Relaxed structures: P63/m Ti3Se4(10-10) on P63/mmc Ru(0001)

2 cells of Ti3Se4(10-10) on 11 of Ru(0001), with [0001] along [5-4-10]; the film is strained by +2.1% and −3.3% in the plane and +0.5% along its normal. The learned potential PET-MAD placed the film on the substrate, for up to three pairs of terminations. DFT then relaxed up to 6 Å on each side of the interface, with the rest of the substrate held and the rest of the film rigid, and the same atoms of each slab alone.

The interface (66 Ru, 32 Se and 24 Ti atoms), relaxed in r2SCAN+rVV10:
122
Lattice="-1.3496 7.0126 0 -9.4471 -2.3375 0 0 0 43.2" pbc="T T F"
Ru -9.446 -0.78 7.601
Ru -6.747 -0.78 7.601
Ru -4.048 -0.78 7.601
Ru -8.097 1.557 7.601
Ru -5.398 1.557 7.601
Ru -2.698 1.557 7.601
Ru -9.446 3.895 7.601
Ru -6.747 3.895 7.601
Ru -4.048 3.895 7.601
Ru -1.349 3.895 7.601
Ru -2.698 6.232 7.601
Ru -8.097 -1.558 9.653
Ru -9.447 0.78 9.653
Ru -6.748 0.779 9.653
Ru -4.049 0.78 9.653
Ru -1.349 0.779 9.653
Ru -8.097 3.117 9.653
Ru -5.398 3.117 9.653
Ru -2.699 3.117 9.653
Ru -6.748 5.455 9.653
Ru -4.049 5.455 9.653
Ru -1.349 5.455 9.653
Ru -9.448 -0.78 11.805
Ru -6.749 -0.78 11.805
Ru -4.049 -0.78 11.805
Ru -8.098 1.557 11.805
Ru -5.399 1.557 11.805
Ru -2.7 1.557 11.805
Ru -9.448 3.895 11.805
Ru -6.749 3.895 11.805
Ru -4.049 3.895 11.805
Ru -1.35 3.895 11.805
Ru -2.7 6.232 11.805
Ru -8.09 -1.559 13.942
Ru -9.445 0.778 13.942
Ru -6.739 0.78 13.94
Ru -4.051 0.776 13.947
Ru -1.358 0.78 13.947
Ru -8.083 3.111 13.938
Ru -4.055 5.447 13.941
Ru -1.348 5.444 13.944
Ru -6.735 5.452 13.947
Ru -5.388 3.116 13.954
Ru -2.702 3.115 13.955
Ru -9.449 -0.796 16.047
Ru -6.731 -0.77 16.038
Ru -9.431 3.886 16.031
Ru -2.711 6.213 16.025
Ru -4.048 -0.775 16.107
Ru -8.088 1.556 16.065
Ru -5.389 1.564 16.106
Ru -2.726 1.575 16.055
Ru -6.735 3.897 16.092
Ru -4.05 3.904 16.11
Ru -1.339 3.874 16.088
Ru -8.044 -1.574 18.115
Ru -1.373 0.745 18.117
Ru -6.754 0.779 18.125
Ru -8.104 3.086 18.137
Ru -6.774 5.437 18.122
Ru -4.074 5.449 18.143
Ru -1.315 5.533 18.11
Ru -9.394 0.743 18.152
Ru -4.058 0.764 18.162
Ru -5.43 3.124 18.151
Ru -2.727 3.143 18.202
Ti -9.415 -1.634 20.124
Ti -0.96 4.156 20.113
Se -2.582 0.165 20.432
Se -3.403 3.545 20.642
Se -9.125 0.264 21.683
Se -9.754 3.694 21.672
Ti -2.827 5.593 22.207
Ti -2.135 1.981 22.258
Se -4.252 1.459 23.698
Se -4.923 4.991 23.689
Se -1.084 0.428 23.986
Se -1.78 3.944 23.962
Se -6.971 -1.099 24.192
Se -7.63 2.406 24.2
Ti -9.739 3.759 24.248
Ti -9.068 0.279 24.262
Ti -5.363 3.034 25.349
Ti -4.697 -0.483 25.358
Ti -2.494 1.931 25.5
Ti -3.17 5.447 25.502
Ti -7.593 -1.144 26.659
Se -9.681 0.225 26.704
Ti -8.268 2.362 26.659
Se -10.355 3.732 26.704
Se -6.108 1.014 26.881
Se -6.783 4.521 26.881
Se -2.93 -0.003 27.152
Se -3.605 3.503 27.152
Ti -5.045 -0.574 28.615
Ti -5.719 2.933 28.615
Se -7.456 -1.093 29.304
Se -8.131 2.414 29.304
Se -4.436 1.367 30.151
Se -5.111 4.874 30.151
Ti -6.845 0.845 30.841
Ti -7.519 4.351 30.841
Se -8.915 0.285 32.423
Se -9.59 3.792 32.423
Se -5.709 -0.731 32.549
Se -2.082 0.071 32.533
Se -6.384 2.775 32.549
Se -2.756 3.578 32.533
Ti -4.21 1.446 32.734
Ti -4.884 4.952 32.734
Ti -9.405 -1.67 34.049
Ti -10.08 1.836 34.049
Ti -7.072 0.791 34.119
Ti -7.747 4.297 34.119
Ti -2.702 0.011 34.907
Ti -3.377 3.518 34.907
Se -4.775 1.396 35.261
Se -5.45 4.902 35.261
Se -7.538 -1.153 35.678
Se -1.374 2.148 35.656
Se -8.212 2.354 35.678
Se -2.049 5.655 35.656

The strained slab of P63/m Ti3Se4(10-10) alone (32 Se and 24 Ti atoms), relaxed in r2SCAN+rVV10:
56
Lattice="-1.3496 7.0126 0 -9.4471 -2.3375 0 0 0 28.8" pbc="T T F"
Ti -0.553 0.388 6.722
Ti -1.272 4.317 6.733
Se -2.889 0.083 6.979
Se -3.501 3.558 7.003
Se -9.196 0.232 7.811
Se -9.7 3.792 8.024
Ti -2.171 1.982 8.596
Ti -2.775 5.586 8.57
Se -4.23 1.474 10.113
Se -4.899 4.99 10.131
Se -1.738 3.948 10.333
Se -1.054 0.458 10.358
Se -6.938 -1.069 10.569
Ti -9.057 0.274 10.577
Se -7.609 2.408 10.57
Ti -9.705 3.79 10.611
Ti -4.677 -0.463 11.747
Ti -5.347 3.039 11.742
Ti -2.454 1.951 11.899
Ti -3.108 5.46 11.89
Ti -7.563 -1.13 13.035
Ti -8.238 2.376 13.035
Se -9.651 0.239 13.081
Se -10.325 3.745 13.081
Se -6.078 1.028 13.258
Se -6.753 4.535 13.258
Se -2.9 0.011 13.529
Se -3.575 3.517 13.529
Ti -5.015 -0.56 14.992
Ti -5.689 2.946 14.992
Se -7.426 -1.079 15.681
Se -8.101 2.428 15.681
Se -4.406 1.381 16.528
Se -5.08 4.888 16.528
Ti -6.815 0.858 17.218
Ti -7.489 4.365 17.218
Se -8.885 0.299 18.8
Se -9.56 3.806 18.8
Se -5.679 -0.717 18.926
Se -2.052 0.085 18.91
Se -6.354 2.789 18.926
Se -2.727 3.591 18.91
Ti -4.179 1.46 19.111
Ti -4.854 4.966 19.111
Ti -9.375 -1.657 20.426
Ti -10.05 1.85 20.426
Ti -7.042 0.805 20.496
Ti -7.717 4.311 20.496
Ti -2.672 0.025 21.283
Ti -3.347 3.532 21.283
Se -4.745 1.41 21.638
Se -5.42 4.916 21.638
Se -1.344 2.162 22.033
Se -2.019 5.669 22.033
Se -7.508 -1.139 22.055
Se -8.182 2.367 22.055

The interface (66 Ru, 32 Se and 24 Ti atoms), relaxed in r2SCAN+rVV10:
122
Lattice="-1.3496 7.0126 0 -9.4471 -2.3375 0 0 0 40.96" pbc="T T F"
Ru -9.446 -0.78 6.551
Ru -6.747 -0.78 6.551
Ru -4.048 -0.78 6.551
Ru -8.097 1.557 6.551
Ru -5.398 1.557 6.551
Ru -2.698 1.557 6.551
Ru -9.446 3.895 6.551
Ru -6.747 3.895 6.551
Ru -4.048 3.895 6.551
Ru -1.349 3.895 6.551
Ru -2.698 6.232 6.551
Ru -8.097 -1.558 8.604
Ru -9.447 0.78 8.604
Ru -6.748 0.779 8.604
Ru -4.049 0.78 8.604
Ru -1.349 0.779 8.604
Ru -8.097 3.117 8.604
Ru -5.398 3.117 8.604
Ru -2.699 3.117 8.604
Ru -6.748 5.455 8.604
Ru -4.049 5.455 8.604
Ru -1.349 5.455 8.604
Ru -9.448 -0.78 10.755
Ru -6.749 -0.78 10.755
Ru -4.049 -0.78 10.755
Ru -8.098 1.557 10.755
Ru -5.399 1.557 10.755
Ru -2.7 1.557 10.755
Ru -9.448 3.895 10.755
Ru -6.749 3.895 10.755
Ru -4.049 3.895 10.755
Ru -1.35 3.895 10.755
Ru -2.7 6.232 10.755
Ru -8.092 -1.559 12.882
Ru -9.447 0.777 12.886
Ru -6.74 0.774 12.906
Ru -4.048 0.771 12.9
Ru -1.349 0.78 12.897
Ru -8.092 3.124 12.884
Ru -5.396 3.116 12.906
Ru -2.708 3.116 12.898
Ru -6.743 5.454 12.902
Ru -4.056 5.454 12.892
Ru -1.349 5.453 12.893
Ru -9.43 -0.783 15.006
Ru -8.093 1.57 14.973
Ru -5.395 1.556 15.043
Ru -2.703 1.563 15.025
Ru -9.447 3.907 14.986
Ru -6.747 3.901 15.043
Ru -4.053 3.904 15.048
Ru -1.358 3.887 15.016
Ru -2.7 6.226 15.028
Ru -6.731 -0.78 15.055
Ru -4.045 -0.783 15.078
Ru -9.411 0.787 17.03
Ru -1.352 0.792 17.028
Ru -1.332 5.433 17.044
Ru -8.098 -1.583 17.086
Ru -6.755 0.801 17.106
Ru -4.076 0.801 17.085
Ru -8.085 3.103 17.054
Ru -5.418 3.075 17.134
Ru -2.68 3.12 17.064
Ru -4.021 5.472 17.096
Ru -6.722 5.456 17.203
Se -2.353 4.522 19.22
Se -1.627 0.974 19.436
Se -8.658 1.124 19.369
Ti -7.139 3.318 19.434
Se -9.308 4.662 19.425
Ti -6.495 -0.249 19.452
Se -4.945 1.968 19.52
Se -5.672 5.458 19.595
Ti -2.776 2.631 20.904
Ti -3.475 5.996 20.921
Ti -10.033 2.615 20.988
Ti -9.299 -0.851 21.081
Se -7.026 -0.184 22.05
Se -7.745 3.276 22.021
Ti -5.65 1.933 22.067
Ti -6.333 5.404 22.099
Se -3.528 0.571 22.349
Se -4.226 4.057 22.381
Se -1.665 6.52 22.648
Se -0.983 3.057 22.668
Ti -3.172 2.471 24.065
Ti -3.846 5.977 24.065
Se -5.583 1.952 24.755
Se -6.258 5.458 24.755
Se -1.888 0.906 25.601
Se -2.563 4.412 25.601
Ti -4.297 0.383 26.292
Ti -4.972 3.889 26.292
Se -6.418 -0.186 27.76
Se -7.092 3.32 27.76
Se -3.918 2.3 28.026
Se -4.593 5.807 28.026
Se -9.789 0.755 28.206
Ti -1.755 0.953 28.248
Se -10.464 4.261 28.206
Ti -2.43 4.459 28.248
Ti -7.521 1.375 29.385
Ti -8.196 4.881 29.385
Ti -4.683 0.284 29.57
Ti -5.357 3.791 29.57
Se -2.42 0.908 30.724
Ti -1.013 3.035 30.656
Se -3.094 4.415 30.724
Ti -1.688 6.541 30.656
Se -8.297 -0.636 30.9
Se -8.972 2.87 30.9
Se -5.783 1.859 31.185
Se -6.457 5.365 31.185
Ti -7.895 1.297 32.667
Ti -8.57 4.803 32.667
Se -0.935 3.035 33.355
Se -1.609 6.541 33.355
Se -6.508 -0.253 34.226
Se -7.183 3.253 34.226
Ti -8.795 -0.817 34.472
Ti -9.47 2.69 34.472

The strained slab of P63/m Ti3Se4(10-10) alone (32 Se and 24 Ti atoms), relaxed in r2SCAN+rVV10:
56
Lattice="-1.3496 7.0126 0 -9.4471 -2.3375 0 0 0 28.8" pbc="T T F"
Se -8.652 1.164 6.742
Se -9.327 4.671 6.742
Se -1.78 0.972 6.777
Se -2.455 4.479 6.777
Se -5.224 1.935 7.172
Se -5.898 5.442 7.172
Ti -6.668 -0.212 7.41
Ti -7.342 3.294 7.41
Ti -2.965 2.527 8.33
Ti -3.64 6.034 8.33
Ti -9.341 -0.858 8.387
Ti -10.015 2.648 8.387
Ti -5.722 1.9 9.695
Ti -6.397 5.407 9.695
Se -7.21 -0.261 9.804
Se -7.885 3.245 9.804
Se -3.598 0.548 9.916
Se -4.272 4.055 9.916
Se -1.084 3.021 10.002
Se -1.759 6.528 10.002
Ti -3.144 2.475 11.615
Ti -3.819 5.981 11.615
Se -5.555 1.956 12.305
Se -6.23 5.462 12.305
Se -1.86 0.91 13.152
Se -2.535 4.416 13.152
Ti -4.269 0.387 13.842
Ti -4.944 3.893 13.842
Se -6.39 -0.182 15.31
Se -7.065 3.325 15.31
Se -3.89 2.305 15.577
Se -4.565 5.811 15.577
Se -9.761 0.759 15.756
Ti -1.727 0.957 15.799
Se -10.436 4.266 15.756
Ti -2.402 4.464 15.799
Ti -7.494 1.379 16.935
Ti -8.168 4.886 16.935
Ti -4.655 0.288 17.12
Ti -5.33 3.795 17.12
Ti -0.985 3.039 18.206
Ti -1.66 6.545 18.206
Se -2.392 0.912 18.274
Se -3.067 4.419 18.274
Se -8.27 -0.632 18.45
Se -8.945 2.874 18.45
Se -5.755 1.863 18.735
Se -6.43 5.369 18.735
Ti -7.867 1.301 20.217
Ti -8.542 4.807 20.217
Se -0.907 3.039 20.905
Se -1.582 6.546 20.905
Se -6.481 -0.249 21.777
Se -7.155 3.257 21.777
Ti -8.768 -0.812 22.022
Ti -9.442 2.694 22.022

The interface (66 Ru, 32 Se and 24 Ti atoms), relaxed in r2SCAN+rVV10:
122
Lattice="-1.3496 7.0126 0 -9.4471 -2.3375 0 0 0 43.2" pbc="T T F"
Ru -9.446 -0.78 6.833
Ru -6.747 -0.78 6.833
Ru -4.048 -0.78 6.833
Ru -8.097 1.557 6.833
Ru -5.398 1.557 6.833
Ru -2.698 1.557 6.833
Ru -9.446 3.895 6.833
Ru -6.747 3.895 6.833
Ru -4.048 3.895 6.833
Ru -1.349 3.895 6.833
Ru -2.698 6.232 6.833
Ru -8.097 -1.558 8.885
Ru -9.447 0.78 8.885
Ru -6.748 0.779 8.885
Ru -4.049 0.78 8.885
Ru -1.349 0.779 8.885
Ru -8.097 3.117 8.885
Ru -5.398 3.117 8.885
Ru -2.699 3.117 8.885
Ru -6.748 5.455 8.885
Ru -4.049 5.455 8.885
Ru -1.349 5.455 8.885
Ru -9.448 -0.78 11.037
Ru -6.749 -0.78 11.037
Ru -4.049 -0.78 11.037
Ru -8.098 1.557 11.037
Ru -5.399 1.557 11.037
Ru -2.7 1.557 11.037
Ru -9.448 3.895 11.037
Ru -6.749 3.895 11.037
Ru -4.049 3.895 11.037
Ru -1.35 3.895 11.037
Ru -2.7 6.232 11.037
Ru -8.104 -1.561 13.161
Ru -9.455 0.775 13.172
Ru -6.754 0.771 13.162
Ru -4.055 0.779 13.187
Ru -1.353 0.766 13.19
Ru -8.101 3.114 13.175
Ru -5.4 3.118 13.184
Ru -2.711 3.115 13.18
Ru -6.756 5.441 13.156
Ru -4.045 5.436 13.183
Ru -1.353 5.445 13.181
Ru -9.444 -0.775 15.28
Ru -6.759 -0.785 15.286
Ru -4.034 -0.801 15.256
Ru -8.108 1.546 15.289
Ru -5.431 1.578 15.274
Ru -2.684 1.551 15.276
Ru -9.462 3.9 15.306
Ru -6.738 3.896 15.311
Ru -1.357 3.895 15.317
Ru -2.699 6.214 15.307
Ru -4.062 3.871 15.358
Ru -8.129 -1.548 17.34
Ru -6.799 0.725 17.332
Ru -3.98 0.72 17.325
Ru -6.756 5.513 17.309
Ru -9.443 0.789 17.36
Ru -1.305 0.758 17.437
Ru -8.212 3.073 17.353
Ru -1.358 5.414 17.392
Ru -2.639 3.07 17.46
Ru -4.005 5.513 17.484
Ru -5.387 3.171 17.559
Se -5.359 1.351 19.18
Se -7.067 4.098 19.179
Ti -3.523 4.102 19.434
Ti -2.642 0.611 19.482
Se -1.928 2.446 21.335
Se -2.576 5.948 21.304
Se -4.386 -0.18 21.522
Se -5.085 3.434 21.555
Se -7.837 0.878 21.784
Ti -9.281 -1.239 21.936
Se -8.539 4.394 21.882
Ti -9.949 2.238 21.969
Ti -2.564 0.404 23.114
Ti -5.573 1.419 23.077
Ti -3.218 3.908 23.142
Ti -6.266 4.965 23.128
Ti -8.425 0.829 24.285
Ti -9.108 4.314 24.342
Se -0.417 1.03 24.367
Se -1.094 4.532 24.402
Se -6.299 -0.529 24.576
Se -6.956 2.964 24.563
Se -3.72 1.959 24.778
Se -4.395 5.465 24.778
Ti -5.834 1.388 26.24
Ti -6.509 4.894 26.24
Se -8.245 0.869 26.93
Se -8.92 4.375 26.93
Se -4.551 -0.177 27.776
Se -5.225 3.329 27.776
Ti -6.959 -0.7 28.467
Ti -7.634 2.806 28.467
Se -9.08 -1.269 29.934
Se -9.755 2.237 29.934
Se -6.58 1.218 30.201
Se -7.255 4.724 30.201
Se -3.004 2.01 30.381
Se -3.679 5.516 30.381
Ti -4.432 -0.121 30.451
Ti -5.106 3.385 30.451
Ti -0.733 2.651 31.589
Ti -1.407 6.157 31.589
Ti -7.339 -0.784 31.723
Ti -8.014 2.722 31.723
Ti -3.704 1.948 32.705
Ti -4.379 5.455 32.705
Se -5.077 -0.168 32.974
Se -5.752 3.339 32.974
Se -1.601 0.597 33.22
Se -2.276 4.103 33.22
Se -8.381 0.809 33.369
Se -9.056 4.316 33.369
Ti -0.859 2.611 34.819
Ti -1.534 6.118 34.819
Se -0.286 0.893 36.443
Se -0.961 4.399 36.443

The strained slab of P63/m Ti3Se4(10-10) alone (32 Se and 24 Ti atoms), relaxed in r2SCAN+rVV10:
56
Lattice="-1.3496 7.0126 0 -9.4471 -2.3375 0 0 0 32" pbc="T T F"
Se -3.044 2.11 6.958
Se -3.762 5.608 6.963
Ti -2.476 0.393 8.565
Ti -3.15 3.902 8.566
Se -4.407 -0.121 10.002
Se -5.081 3.383 10.001
Se -1.758 2.401 10.186
Se -2.431 5.908 10.182
Se -7.74 0.836 10.418
Se -8.415 4.343 10.417
Ti -9.123 -1.288 10.672
Ti -9.798 2.216 10.672
Ti -6.18 4.957 11.649
Ti -2.594 0.359 11.749
Ti -5.505 1.451 11.651
Ti -3.27 3.866 11.749
Ti -8.382 0.798 12.915
Ti -9.057 4.304 12.915
Se -6.228 -0.546 13.145
Se -0.384 0.994 13.057
Se -6.903 2.961 13.145
Se -1.059 4.501 13.057
Se -3.703 1.939 13.39
Se -4.378 5.446 13.39
Ti -5.817 1.368 14.852
Ti -6.492 4.875 14.852
Se -8.228 0.85 15.542
Se -8.903 4.356 15.542
Se -4.533 -0.197 16.388
Se -5.208 3.31 16.388
Ti -6.942 -0.72 17.079
Ti -7.617 2.787 17.079
Se -9.063 -1.288 18.547
Se -9.738 2.218 18.547
Se -6.563 1.198 18.813
Se -7.238 4.704 18.813
Se -2.987 1.99 18.993
Se -3.662 5.497 18.993
Ti -4.415 -0.141 19.063
Ti -5.089 3.366 19.063
Ti -0.716 2.631 20.201
Ti -1.39 6.137 20.201
Ti -7.322 -0.803 20.335
Ti -7.996 2.703 20.335
Ti -3.687 1.929 21.317
Ti -4.361 5.435 21.317
Se -5.06 -0.187 21.586
Se -5.735 3.319 21.586
Se -1.583 0.578 21.832
Se -2.258 4.084 21.832
Se -8.364 0.79 21.981
Se -9.039 4.296 21.981
Ti -0.842 2.592 23.431
Ti -1.516 6.098 23.431
Se -0.269 0.874 25.055
Se -0.943 4.38 25.055
